Relaxed structures from a DFT study of these cases:
- the reaction O-H* + HfCl4 → O-HfCl3* + HCl at a full inhibitor layer of acetic acid (bound by AcOH + OH* → C2H3O2* + H2O; 6.7 per nm²), less one molecule per cell, on amorphous HfO2 with 6.7 OH per nm²
- the reaction [C2H3O2]* + HfCl4 → Cl* + [C2H3O2]HfCl3* at a full inhibitor layer of acetic acid (bound by AcOH + OH* → C2H3O2* + H2O; 6.7 per nm²), less one molecule per cell, on amorphous HfO2 with 6.7 OH per nm²
- the reaction HfCl4 → HfCl3* + Cl* at a full inhibitor layer of acetic acid (bound by AcOH + OH* → C2H3O2* + H2O; 6.7 per nm²), less one molecule per cell, on amorphous HfO2 with 6.7 OH per nm²
- HfCl4 adsorbed on a full inhibitor layer of acetic acid (bound by AcOH + OH* → C2H3O2* + H2O; 6.7 per nm²), less one molecule per cell, on amorphous HfO2 with 6.7 OH per nm²
- the reaction HfCl4 → HfCl3* + Cl* at a full inhibitor layer of acetic acid (bound by AcOH + OH* → C2H3O2* + H2O; 6.7 per nm²) on amorphous HfO2 with 6.7 OH per nm²
- HfCl4 adsorbed on a full inhibitor layer of acetic acid (bound by AcOH + OH* → C2H3O2* + H2O; 6.7 per nm²) on amorphous HfO2 with 6.7 OH per nm²

They can include metastable forms and reference structures, such as a clean host or a free molecule. Learned potentials proposed many of the starting structures, and made any amorphous part.

A slab (C16Cl4H30Hf29O71), relaxed in r2SCAN+rVV10 with the first 49 atoms held:
150
Lattice="11.0452 0 0 -0.3012 10.8186 0 0 0 32.5" pbc="T T F"
H 3.936 6.808 6
O 4.147 7.473 6.655
H 0.503 1.544 7.021
H 2.618 3.776 7.005
O 1.034 0.885 7.479
O 1.971 3.436 7.627
H 6.892 8.544 7.691
O 1.544 9.102 7.869
O 9.528 8.735 8.066
Hf 3.057 7.979 8.209
H 4.377 10.627 8.22
O 2.018 6.307 8.3
O 4.565 9.685 8.312
O 6.901 8.257 8.61
Hf -0.088 9.996 8.559
O 10.165 4.413 8.75
Hf 2.333 1.742 8.914
O 4.261 1.958 8.916
Hf 1.026 4.792 8.981
H 6.879 6.044 8.958
O 9.872 0.572 9.287
O 6.962 5.309 9.578
O 7.571 2.533 9.751
Hf 8.725 8.243 9.782
O 1.72 0.124 9.932
Hf 5.617 9.168 10.042
O 1.548 3.061 10.13
Hf 8.717 4.309 10.109
O 3.958 7.954 10.117
Hf 5.618 2.347 10.356
O 9.403 6.454 10.389
O 10.53 9.066 10.431
O 5.564 0.263 10.567
Hf 8.797 1.012 10.78
O 7.66 9.826 10.836
O 0.983 5.385 10.872
O 5.046 4.194 10.951
O 6.887 7.56 10.973
O 9.74 2.813 11.216
Hf 6.206 5.764 11.69
O 1.466 8.172 11.661
Hf 0.733 10.249 11.7
Hf -0.152 6.857 11.828
Hf 0.517 3.438 11.92
O 7.726 4.499 11.956
O 4.279 2.079 12.061
O 6.846 1.814 12.203
Hf 3.387 7.977 12.179
O 5.192 9.052 12.168
O 9.963 0.151 12.209
O 0.987 1.478 12.327
O 4.176 6.109 12.332
O 10.296 5.021 12.571
O 2.811 10.173 12.562
Hf 5.178 0.302 12.675
Hf 4.024 4.005 12.705
O 9.4 8.084 12.787
Hf 7.4 8.685 12.769
O 2.127 3.843 13.294
O 6.77 6.824 13.452
O 6.672 10.448 13.519
Hf 7.381 3.122 13.658
O 5.637 4.104 13.747
O 0.415 9.864 13.697
Hf 10.676 1.021 13.916
O 0.448 6.821 13.896
O 10.903 3.08 14.165
O 3.032 8.13 14.224
O 8.748 1.685 14.255
Hf 10.254 5.092 14.536
O 4.292 0.452 14.559
Hf 2.225 10.064 14.654
O 8.265 4.649 14.782
Hf 10.155 8.6 14.898
O 7.932 8.714 14.865
O 1.483 1.113 15.045
Hf 1.716 3.103 15.193
Hf 7.889 0.084 15.252
O 6.506 1.815 15.308
O 3.506 5.539 15.264
O 9.599 10.541 15.283
Hf 7.442 6.667 15.369
O 9.453 6.73 15.393
Hf 1.907 6.829 15.354
O 0.889 4.952 15.683
O 1.054 8.638 15.81
O 3.644 2.955 15.949
O 5.654 7.757 16.045
O 5.745 9.979 16.163
Hf 4.882 1.317 16.313
O 6.241 5.18 16.522
C 5.493 8.83 16.68
O 3.011 10.5 16.705
H 8.379 3.082 16.961
Hf 3.98 4.806 16.97
O 9.662 8.677 17.078
O 0.956 2.76 17.219
C 6.585 4.145 17.196
O 8.131 0.468 17.355
O 2.629 6.586 17.419
O 7.914 7.301 17.398
O 5.624 3.398 17.554
C 7.975 3.862 17.612
H 8.598 4.754 17.556
H 0.699 0.101 17.722
C 2.787 0.246 17.763
C 8.876 8.04 17.81
O 0.488 6.659 17.976
O 6.086 0.944 18.104
H 4.086 8.168 18.105
C 5.008 8.746 18.089
O 3.394 1.235 18.21
C 1.419 3.321 18.239
O 2.475 4.041 18.211
H 1.175 9.449 18.227
C 7.308 0.703 18.293
C 1.647 6.677 18.336
C 1.224 10.532 18.329
H 7.963 3.49 18.636
H 5.739 8.155 18.647
H 4.873 9.716 18.554
O 4.799 5.65 18.774
C 9.037 8.14 19.296
H 1.404 0.041 19.359
H -0.035 2.404 19.506
C 0.713 3.192 19.545
H 9.807 8.857 19.569
H 8.878 0.489 19.735
C 7.811 0.696 19.7
H 9.323 7.155 19.672
H 0.21 4.14 19.758
C 2.066 6.811 19.767
H 8.086 8.429 19.754
C 5.211 5.356 19.927
H 2.92 7.481 19.878
H 4.246 3.426 19.957
H 2.378 5.829 20.128
H 7.598 1.657 20.173
H 1.428 3.011 20.348
H 6.969 10.759 20.276
H 1.224 7.152 20.364
C 4.868 4.058 20.584
O 5.924 6.184 20.567
H 5.801 3.545 20.827
Cl 8.502 4.76 20.992
H 4.377 4.264 21.538
Cl 6.313 8.758 21.966
Hf 7.321 6.594 22.063
Cl 9.383 7.475 22.802
Cl 6.327 5.587 23.884

A slab (C16Cl4H30Hf29O71), relaxed in r2SCAN+rVV10 with the first 49 atoms held:
150
Lattice="11.0452 0 0 -0.3012 10.8186 0 0 0 32.5" pbc="T T F"
H 3.936 6.808 6
O 4.147 7.473 6.655
H 0.503 1.544 7.021
H 2.618 3.776 7.005
O 1.034 0.885 7.479
O 1.971 3.436 7.627
H 6.892 8.544 7.691
O 1.544 9.102 7.869
O 9.528 8.735 8.066
Hf 3.057 7.979 8.209
H 4.377 10.627 8.22
O 2.018 6.307 8.3
O 4.565 9.685 8.312
O 6.901 8.257 8.61
Hf -0.088 9.996 8.559
O 10.165 4.413 8.75
Hf 2.333 1.742 8.914
O 4.261 1.958 8.916
Hf 1.026 4.792 8.981
H 6.879 6.044 8.958
O 9.872 0.572 9.287
O 6.962 5.309 9.578
O 7.571 2.533 9.751
Hf 8.725 8.243 9.782
O 1.72 0.124 9.932
Hf 5.617 9.168 10.042
O 1.548 3.061 10.13
Hf 8.717 4.309 10.109
O 3.958 7.954 10.117
Hf 5.618 2.347 10.356
O 9.403 6.454 10.389
O 10.53 9.066 10.431
O 5.564 0.263 10.567
Hf 8.797 1.012 10.78
O 7.66 9.826 10.836
O 0.983 5.385 10.872
O 5.046 4.194 10.951
O 6.887 7.56 10.973
O 9.74 2.813 11.216
Hf 6.206 5.764 11.69
O 1.466 8.172 11.661
Hf 0.733 10.249 11.7
Hf -0.152 6.857 11.828
Hf 0.517 3.438 11.92
O 7.726 4.499 11.956
O 4.279 2.079 12.061
O 6.846 1.814 12.203
Hf 3.387 7.977 12.179
O 5.192 9.052 12.168
O 9.965 0.153 12.209
O 0.989 1.48 12.33
O 4.175 6.11 12.332
O 10.295 5.02 12.572
O 2.809 10.173 12.558
Hf 5.183 0.303 12.671
Hf 4.024 4.002 12.704
O 9.401 8.086 12.79
Hf 7.401 8.684 12.769
O 2.127 3.849 13.301
O 6.775 6.821 13.453
O 6.677 10.45 13.512
Hf 7.379 3.124 13.661
O 5.639 4.115 13.741
O 0.412 9.865 13.697
Hf 10.679 1.022 13.919
O 0.444 6.821 13.896
O 8.751 1.685 14.249
O 10.905 3.081 14.171
O 3.029 8.135 14.223
O 4.283 0.466 14.545
Hf 10.256 5.092 14.538
Hf 2.224 10.064 14.647
O 8.266 4.647 14.791
Hf 10.152 8.599 14.898
O 7.932 8.714 14.867
O 1.485 1.113 15.054
Hf 7.89 0.091 15.245
Hf 1.716 3.106 15.204
O 6.506 1.826 15.3
O 3.523 5.574 15.292
O 9.599 10.542 15.289
Hf 7.441 6.662 15.37
O 9.451 6.73 15.4
Hf 1.907 6.831 15.356
O 0.893 4.956 15.682
O 1.045 8.636 15.809
O 3.654 2.981 15.927
O 5.652 7.758 16.032
O 5.737 9.982 16.125
Hf 4.867 1.331 16.29
O 6.25 5.184 16.537
C 5.486 8.84 16.649
O 3.026 10.459 16.686
Hf 3.988 4.825 16.993
H 8.358 3.046 17.111
O 9.66 8.665 17.101
O 0.97 2.759 17.241
C 6.581 4.158 17.233
O 8.111 0.447 17.353
O 2.588 6.604 17.431
O 7.91 7.289 17.415
O 5.619 3.412 17.578
H 8.608 4.754 17.563
C 2.783 0.233 17.719
C 7.963 3.887 17.688
H 0.695 0.112 17.769
C 8.889 8.006 17.828
O 0.444 6.612 17.99
O 6.058 0.924 18.077
O 3.358 1.259 18.119
H 4.161 8.1 18.126
C 5.016 8.768 18.065
O 2.492 4.053 18.206
H 1.176 9.431 18.184
C 7.263 0.626 18.281
C 1.472 3.287 18.261
C 1.604 6.662 18.342
C 1.242 10.508 18.321
H 4.804 9.738 18.499
H 5.827 8.277 18.609
H 7.922 3.592 18.739
O 4.808 5.761 18.758
C 9.084 8.047 19.318
H 1.174 10.808 19.365
H 0.07 2.326 19.558
C 0.879 3.05 19.607
H 9.922 8.686 19.582
H 8.708 0.028 19.741
C 7.729 0.495 19.694
H 9.274 7.033 19.672
C 2.024 6.808 19.773
H 8.173 8.403 19.802
H 2.8 7.567 19.876
H 0.496 3.998 19.995
C 5.054 5.445 19.958
H 7.787 1.492 20.139
H 2.438 5.862 20.127
H 1.663 2.713 20.287
H 6.693 10.763 20.282
O 4.811 4.293 20.409
H 1.162 7.067 20.383
H 6.709 6.615 20.531
H 5.165 7.454 20.662
C 5.664 6.501 20.829
Cl 4.25 1.236 21.148
Cl 7.505 3.695 21.531
H 5.623 6.237 21.881
Hf 5.255 3.096 22.135
Cl 3.726 4.492 23.244
Cl 6.022 2.024 24.076

A slab (C16Cl4H30Hf29O71), relaxed in r2SCAN+rVV10 with the first 49 atoms held:
150
Lattice="11.0452 0 0 -0.3012 10.8186 0 0 0 32.5" pbc="T T F"
H 3.936 6.808 6
O 4.147 7.473 6.655
H 0.503 1.544 7.021
H 2.618 3.776 7.005
O 1.034 0.885 7.479
O 1.971 3.436 7.627
H 6.892 8.544 7.691
O 1.544 9.102 7.869
O 9.528 8.735 8.066
Hf 3.057 7.979 8.209
H 4.377 10.627 8.22
O 2.018 6.307 8.3
O 4.565 9.685 8.312
O 6.901 8.257 8.61
Hf -0.088 9.996 8.559
O 10.165 4.413 8.75
Hf 2.333 1.742 8.914
O 4.261 1.958 8.916
Hf 1.026 4.792 8.981
H 6.879 6.044 8.958
O 9.872 0.572 9.287
O 6.962 5.309 9.578
O 7.571 2.533 9.751
Hf 8.725 8.243 9.782
O 1.72 0.124 9.932
Hf 5.617 9.168 10.042
O 1.548 3.061 10.13
Hf 8.717 4.309 10.109
O 3.958 7.954 10.117
Hf 5.618 2.347 10.356
O 9.403 6.454 10.389
O 10.53 9.066 10.431
O 5.564 0.263 10.567
Hf 8.797 1.012 10.78
O 7.66 9.826 10.836
O 0.983 5.385 10.872
O 5.046 4.194 10.951
O 6.887 7.56 10.973
O 9.74 2.813 11.216
Hf 6.206 5.764 11.69
O 1.466 8.172 11.661
Hf 0.733 10.249 11.7
Hf -0.152 6.857 11.828
Hf 0.517 3.438 11.92
O 7.726 4.499 11.956
O 4.279 2.079 12.061
O 6.846 1.814 12.203
Hf 3.387 7.977 12.179
O 5.192 9.052 12.168
O 9.962 0.151 12.209
O 0.986 1.478 12.327
O 4.178 6.109 12.332
O 10.296 5.021 12.571
O 2.81 10.173 12.562
Hf 5.18 0.302 12.675
Hf 4.025 4.004 12.705
O 9.4 8.084 12.788
Hf 7.4 8.685 12.769
O 2.128 3.844 13.295
O 6.77 6.823 13.452
O 6.673 10.449 13.519
Hf 7.381 3.122 13.659
O 5.637 4.103 13.749
O 0.414 9.864 13.697
Hf 10.675 1.02 13.916
O 0.448 6.82 13.896
O 10.902 3.08 14.166
O 3.033 8.131 14.224
O 8.748 1.684 14.255
Hf 10.255 5.092 14.537
O 4.293 0.451 14.559
Hf 2.225 10.065 14.654
O 8.265 4.649 14.781
Hf 10.155 8.6 14.899
O 7.933 8.714 14.865
O 1.483 1.112 15.045
Hf 1.716 3.102 15.194
Hf 7.889 0.083 15.254
O 6.507 1.814 15.309
O 3.51 5.545 15.267
O 9.599 10.542 15.285
Hf 7.442 6.665 15.37
O 9.453 6.73 15.393
Hf 1.908 6.829 15.355
O 0.892 4.952 15.682
O 1.054 8.638 15.81
O 3.644 2.957 15.949
O 5.655 7.755 16.047
O 5.746 9.977 16.163
Hf 4.88 1.318 16.313
O 6.242 5.177 16.522
C 5.493 8.828 16.68
O 3.011 10.501 16.704
H 8.371 3.068 16.972
Hf 3.979 4.809 16.972
O 9.662 8.676 17.079
O 0.957 2.759 17.22
C 6.584 4.144 17.198
O 8.131 0.465 17.36
O 2.623 6.586 17.419
O 7.914 7.299 17.397
H 8.604 4.743 17.547
O 5.622 3.4 17.559
C 7.975 3.859 17.615
H 0.698 0.103 17.729
C 2.787 0.245 17.763
C 8.875 8.039 17.81
O 0.482 6.653 17.977
O 6.084 0.945 18.101
H 4.085 8.167 18.106
C 5.005 8.747 18.088
O 3.393 1.235 18.21
C 1.421 3.318 18.241
O 2.475 4.041 18.214
H 1.174 9.447 18.223
C 7.304 0.698 18.295
C 1.64 6.675 18.336
C 1.225 10.529 18.33
H 4.866 9.719 18.549
H 7.964 3.497 18.643
H 5.736 8.161 18.651
O 4.798 5.658 18.769
C 9.035 8.135 19.296
H 1.409 0.033 19.362
H -0.026 2.391 19.511
C 0.719 3.182 19.549
H 9.811 8.845 19.572
C 7.798 0.685 19.706
H 9.312 7.147 19.67
H 8.861 0.46 19.751
H 0.212 4.128 19.765
C 2.06 6.811 19.767
H 8.087 8.43 19.754
C 5.229 5.366 19.915
H 2.905 7.491 19.877
H 4.247 3.445 19.973
H 2.386 5.832 20.125
H 7.599 1.651 20.174
H 1.436 3.003 20.349
H 6.938 10.76 20.279
H 1.215 7.141 20.368
O 5.965 6.188 20.534
C 4.883 4.076 20.586
H 5.815 3.555 20.822
Cl 8.526 4.762 21.032
H 4.406 4.294 21.545
Cl 6.263 8.752 21.957
Hf 7.328 6.613 22.056
Cl 9.373 7.553 22.765
Cl 6.35 5.611 23.887

A slab (C16H30Hf28O71), relaxed in r2SCAN+rVV10 with the first 49 atoms held:
145
Lattice="11.0452 0 0 -0.3012 10.8186 0 0 0 30" pbc="T T F"
H 3.936 6.808 6
O 4.147 7.473 6.655
H 0.503 1.544 7.021
H 2.618 3.776 7.005
O 1.034 0.885 7.479
O 1.971 3.436 7.627
H 6.892 8.544 7.691
O 1.544 9.102 7.87
O 9.528 8.735 8.066
Hf 3.057 7.979 8.209
H 4.377 10.627 8.22
O 2.018 6.307 8.3
O 4.565 9.685 8.312
O 6.901 8.257 8.61
Hf -0.088 9.996 8.559
O 10.165 4.413 8.75
Hf 2.333 1.742 8.914
O 4.261 1.958 8.916
Hf 1.026 4.792 8.981
H 6.879 6.044 8.958
O 9.872 0.572 9.287
O 6.962 5.309 9.578
O 7.571 2.533 9.751
Hf 8.725 8.243 9.782
O 1.72 0.124 9.932
Hf 5.617 9.168 10.042
O 1.548 3.061 10.13
Hf 8.717 4.309 10.109
O 3.958 7.954 10.117
Hf 5.618 2.347 10.356
O 9.403 6.454 10.389
O 10.53 9.066 10.431
O 5.564 0.263 10.567
Hf 8.797 1.012 10.78
O 7.66 9.826 10.836
O 0.983 5.385 10.872
O 5.046 4.194 10.951
O 6.887 7.56 10.973
O 9.74 2.813 11.216
Hf 6.206 5.764 11.69
O 1.466 8.172 11.661
Hf 0.733 10.249 11.7
Hf -0.152 6.857 11.828
Hf 0.517 3.438 11.92
O 7.726 4.499 11.956
O 4.279 2.079 12.061
O 6.846 1.814 12.203
Hf 3.387 7.977 12.179
O 5.192 9.052 12.168
O 9.963 0.155 12.211
O 0.988 1.481 12.331
O 4.174 6.108 12.337
O 10.296 5.022 12.57
O 2.809 10.176 12.559
Hf 5.179 0.302 12.675
Hf 4.025 3.999 12.7
O 9.401 8.084 12.789
Hf 7.401 8.68 12.772
O 2.132 3.856 13.303
O 6.772 6.82 13.452
O 6.675 10.449 13.513
Hf 7.379 3.123 13.658
O 5.633 4.102 13.75
O 0.411 9.865 13.698
Hf 10.674 1.023 13.921
O 0.445 6.823 13.896
O 10.902 3.083 14.166
O 3.034 8.142 14.222
O 8.745 1.685 14.262
Hf 10.259 5.097 14.536
O 4.279 0.471 14.551
Hf 2.221 10.068 14.649
O 8.264 4.655 14.766
Hf 10.152 8.594 14.901
O 7.933 8.713 14.865
O 1.476 1.114 15.052
Hf 7.884 0.077 15.248
Hf 1.72 3.107 15.201
O 6.504 1.807 15.307
O 9.597 10.541 15.293
O 3.548 5.595 15.355
Hf 7.435 6.645 15.374
O 9.447 6.727 15.404
Hf 1.922 6.828 15.354
O 0.902 4.956 15.672
O 1.048 8.632 15.812
O 3.632 2.969 15.964
O 5.64 7.752 16.011
O 5.728 9.974 16.132
Hf 4.865 1.345 16.303
O 6.27 5.176 16.57
C 5.474 8.825 16.637
O 3.005 10.51 16.695
H 8.348 3.056 16.765
Hf 3.992 4.831 17.06
O 9.675 8.664 17.106
O 0.947 2.773 17.223
C 6.594 4.123 17.231
O 8.104 0.413 17.379
O 2.493 6.622 17.441
O 7.882 7.338 17.384
C 7.994 3.744 17.534
O 5.607 3.389 17.562
H 8.629 4.629 17.562
H 0.673 0.128 17.657
C 2.762 0.248 17.747
C 8.862 8.034 17.815
O 6.049 0.911 18.097
O 0.355 6.524 18.055
H 4.162 8.045 18.116
C 4.997 8.738 18.052
H 1.117 9.456 18.148
O 3.362 1.225 18.223
C 1.399 3.333 18.249
C 7.261 0.646 18.294
O 2.452 4.047 18.254
C 1.179 10.536 18.274
C 1.521 6.665 18.359
H 8.014 3.253 18.503
H 4.758 9.704 18.482
H 5.826 8.278 18.6
O 4.693 5.716 18.814
H 1.339 0.031 19.307
C 9.002 8.093 19.311
H -0.06 2.385 19.489
C 0.659 3.198 19.541
O 6.752 5.187 19.511
H 9.856 8.704 19.597
C 7.728 0.612 19.72
H 0.123 4.137 19.711
C 5.667 5.724 19.681
H 9.12 7.076 19.687
H 8.086 8.496 19.748
H 8.777 0.334 19.783
C 1.974 6.916 19.766
H 2.553 7.841 19.813
H 2.643 6.111 20.07
H 7.565 1.592 20.174
H 6.811 10.724 20.278
H 1.361 3.054 20.361
H 1.112 6.981 20.425
H 4.973 7.462 20.741
C 5.359 6.466 20.962
H 4.578 5.935 21.51
H 6.251 6.533 21.58

A slab (C16H30Hf28O71), relaxed in r2SCAN+rVV10 with the first 49 atoms held:
145
Lattice="11.0452 0 0 -0.3012 10.8186 0 0 0 30" pbc="T T F"
H 3.936 6.808 6
O 4.147 7.473 6.655
H 0.503 1.544 7.021
H 2.618 3.776 7.005
O 1.034 0.885 7.479
O 1.971 3.436 7.627
H 6.892 8.544 7.691
O 1.544 9.102 7.87
O 9.528 8.735 8.066
Hf 3.057 7.979 8.209
H 4.377 10.627 8.22
O 2.018 6.307 8.3
O 4.565 9.685 8.312
O 6.901 8.257 8.61
Hf -0.088 9.996 8.559
O 10.165 4.413 8.75
Hf 2.333 1.742 8.914
O 4.261 1.958 8.916
Hf 1.026 4.792 8.981
H 6.879 6.044 8.958
O 9.872 0.572 9.287
O 6.962 5.309 9.578
O 7.571 2.533 9.751
Hf 8.725 8.243 9.782
O 1.72 0.124 9.932
Hf 5.617 9.168 10.042
O 1.548 3.061 10.13
Hf 8.717 4.309 10.109
O 3.958 7.954 10.117
Hf 5.618 2.347 10.356
O 9.403 6.454 10.389
O 10.53 9.066 10.431
O 5.564 0.263 10.567
Hf 8.797 1.012 10.78
O 7.66 9.826 10.836
O 0.983 5.385 10.872
O 5.046 4.194 10.951
O 6.887 7.56 10.973
O 9.74 2.813 11.216
Hf 6.206 5.764 11.69
O 1.466 8.172 11.661
Hf 0.733 10.249 11.7
Hf -0.152 6.857 11.828
Hf 0.517 3.438 11.92
O 7.726 4.499 11.956
O 4.279 2.079 12.061
O 6.846 1.814 12.203
Hf 3.387 7.977 12.179
O 5.192 9.052 12.168
O 9.962 0.153 12.211
O 0.987 1.479 12.329
O 4.173 6.109 12.334
O 10.295 5.019 12.569
O 2.807 10.177 12.56
Hf 5.181 0.301 12.672
Hf 4.025 4.001 12.7
O 9.4 8.084 12.786
Hf 7.402 8.684 12.77
O 2.131 3.855 13.303
O 6.773 6.821 13.449
O 6.673 10.451 13.52
Hf 7.378 3.123 13.664
O 5.634 4.109 13.744
O 0.41 9.862 13.7
Hf 10.674 1.021 13.92
O 0.448 6.818 13.891
O 10.904 3.079 14.163
O 3.03 8.142 14.219
O 8.746 1.683 14.258
Hf 10.256 5.091 14.534
O 4.286 0.461 14.552
Hf 2.22 10.064 14.65
O 8.269 4.639 14.789
Hf 10.151 8.597 14.906
O 7.936 8.717 14.863
O 1.48 1.113 15.047
Hf 1.718 3.104 15.198
Hf 7.886 0.084 15.254
O 6.502 1.823 15.313
O 3.53 5.589 15.333
Hf 1.915 6.824 15.347
O 9.598 10.544 15.298
Hf 7.436 6.66 15.368
O 9.448 6.727 15.392
O 0.89 4.952 15.68
O 1.044 8.626 15.817
O 3.635 2.964 15.968
O 5.657 7.77 16.013
O 5.749 9.989 16.159
Hf 4.864 1.332 16.299
O 6.248 5.173 16.518
C 5.484 8.833 16.657
O 3.001 10.506 16.692
Hf 3.961 4.833 17.049
H 8.385 3.11 17.058
O 9.653 8.667 17.102
O 0.942 2.758 17.22
C 6.577 4.167 17.232
O 8.118 0.479 17.375
O 2.478 6.59 17.432
O 7.895 7.298 17.384
O 5.618 3.423 17.598
H 8.586 4.794 17.613
H 0.684 0.055 17.681
C 7.965 3.903 17.684
C 2.771 0.234 17.755
C 8.843 8.039 17.819
H 4.02 8.191 18.026
C 4.962 8.739 18.05
O 6.058 0.948 18.098
O 3.37 1.216 18.223
O 0.378 6.488 18.168
H 1.174 9.42 18.206
C 7.274 0.696 18.294
C 1.402 3.297 18.253
O 2.45 4.021 18.26
C 1.206 10.504 18.303
C 1.558 6.64 18.405
H 4.836 9.709 18.518
H 5.649 8.108 18.623
H 7.931 3.543 18.713
O 4.716 5.728 18.73
H 1.366 0.017 19.33
C 8.969 8.138 19.31
H 10.962 2.364 19.472
C 0.691 3.122 19.555
H 9.577 7.289 19.632
H 9.488 9.053 19.59
C 7.741 0.639 19.718
H 8.826 0.687 19.778
H 0.236 4.082 19.818
C 2.084 6.882 19.791
H 2.938 7.557 19.795
H 7.994 8.048 19.789
C 5.36 5.611 19.865
H 4.898 3.493 20.019
H 7.108 10.508 20.147
H 2.432 5.926 20.188
H 7.274 1.436 20.296
H 1.409 2.865 20.334
O 6.121 6.466 20.286
H 1.28 7.258 20.421
C 5.057 4.359 20.662
H 4.132 4.526 21.223
H 5.854 4.172 21.379

A slab (C16Cl4H30Hf29O71), relaxed in r2SCAN+rVV10 with the first 49 atoms held:
150
Lattice="11.0452 0 0 -0.3012 10.8186 0 0 0 32.5" pbc="T T F"
H 3.936 6.808 6
O 4.147 7.473 6.655
H 0.503 1.544 7.021
H 2.618 3.776 7.005
O 1.034 0.885 7.479
O 1.971 3.436 7.627
H 6.892 8.544 7.691
O 1.544 9.102 7.869
O 9.528 8.735 8.066
Hf 3.057 7.979 8.209
H 4.377 10.627 8.22
O 2.018 6.307 8.3
O 4.565 9.685 8.312
O 6.901 8.257 8.61
Hf -0.088 9.996 8.559
O 10.165 4.413 8.75
Hf 2.333 1.742 8.914
O 4.261 1.958 8.916
Hf 1.026 4.792 8.981
H 6.879 6.044 8.958
O 9.872 0.572 9.287
O 6.962 5.309 9.578
O 7.571 2.533 9.751
Hf 8.725 8.243 9.782
O 1.72 0.124 9.932
Hf 5.617 9.168 10.042
O 1.548 3.061 10.13
Hf 8.717 4.309 10.109
O 3.958 7.954 10.117
Hf 5.618 2.347 10.356
O 9.403 6.454 10.389
O 10.53 9.066 10.431
O 5.564 0.263 10.567
Hf 8.797 1.012 10.78
O 7.66 9.826 10.836
O 0.983 5.385 10.872
O 5.046 4.194 10.951
O 6.887 7.56 10.973
O 9.74 2.813 11.216
Hf 6.206 5.764 11.69
O 1.466 8.172 11.661
Hf 0.733 10.249 11.7
Hf -0.152 6.857 11.828
Hf 0.517 3.438 11.92
O 7.726 4.499 11.956
O 4.279 2.079 12.061
O 6.846 1.814 12.203
Hf 3.387 7.977 12.179
O 5.192 9.052 12.168
O 9.949 0.167 12.216
O 0.986 1.484 12.318
O 4.181 6.108 12.35
O 10.293 5.024 12.549
O 2.814 10.174 12.57
Hf 5.164 0.295 12.683
Hf 4.026 3.996 12.688
O 9.39 8.092 12.763
Hf 7.398 8.68 12.762
O 2.151 3.853 13.317
O 6.791 6.807 13.426
O 6.666 10.45 13.512
Hf 7.374 3.124 13.638
O 0.394 9.89 13.674
O 5.616 4.104 13.767
Hf 10.677 1.039 13.92
O 0.418 6.866 13.919
O 10.917 3.094 14.151
O 2.968 8.108 14.242
O 8.741 1.703 14.274
Hf 10.258 5.12 14.508
O 4.272 0.386 14.617
Hf 2.182 10.054 14.671
O 8.256 4.654 14.753
O 7.939 8.729 14.843
Hf 10.138 8.601 14.864
O 1.473 1.135 15.038
Hf 7.893 0.07 15.228
O 6.451 1.764 15.193
Hf 1.729 3.122 15.215
Hf 7.44 6.608 15.345
O 9.598 10.557 15.295
O 9.438 6.735 15.386
Hf 1.876 6.852 15.52
O 0.872 4.97 15.617
O 3.462 5.539 15.625
O 5.666 7.809 15.804
O 0.992 8.747 15.78
O 3.656 2.798 15.999
O 5.75 9.989 16.22
Hf 4.955 1.232 16.298
O 6.322 5.137 16.578
C 5.638 8.754 16.618
H 8.632 3.136 16.867
O 2.966 10.596 16.877
Hf 4.11 4.54 17.114
O 9.608 8.673 17.104
O 0.835 2.837 17.205
C 6.779 4.091 17.169
O 7.933 0.66 17.31
O 7.903 7.24 17.347
O 5.904 3.204 17.421
C 8.195 3.877 17.541
H 8.756 4.809 17.507
O 2.806 7.451 17.459
H 0.845 0.402 17.609
O 0.735 6.777 17.567
C 8.864 7.948 17.801
H 0.558 9.502 17.849
O 2.184 4.433 17.923
C 2.449 10.432 18.043
C 1.17 3.681 18.077
C 5.516 8.489 18.067
C 1.771 7.165 18.161
C 0.985 10.437 18.228
H 5.512 7.425 18.26
C 7.355 0.617 18.426
H 4.599 8.928 18.439
O 6.076 0.684 18.524
H 8.207 3.485 18.556
H 6.342 8.961 18.594
O 4.627 5.409 18.865
Cl 3.664 2.335 18.987
O 3.204 10.29 19.045
H 9.225 0.212 19.324
C 0.371 3.839 19.322
H -0.116 4.817 19.281
C 9.067 7.883 19.287
H 0.752 10.573 19.282
H 10.671 3.054 19.41
C 8.227 0.513 19.632
O 6.719 5.153 19.579
H 9.319 6.853 19.551
C 1.854 7.238 19.649
H 9.855 8.556 19.612
C 5.543 5.36 19.82
H 8.131 8.1 19.806
H 2.423 6.364 19.977
H 2.408 8.122 19.967
H 8.264 1.491 20.118
H 0.865 7.217 20.101
H 1.036 3.836 20.186
Hf 4.663 0.577 20.426
H 7.514 10.645 20.37
C 5.008 5.605 21.197
H 4.558 6.598 21.241
Cl 5.37 9.408 21.233
H 4.227 4.873 21.414
Cl 6.038 2.176 21.483
Cl 2.861 0.687 21.924
H 5.802 5.524 21.935
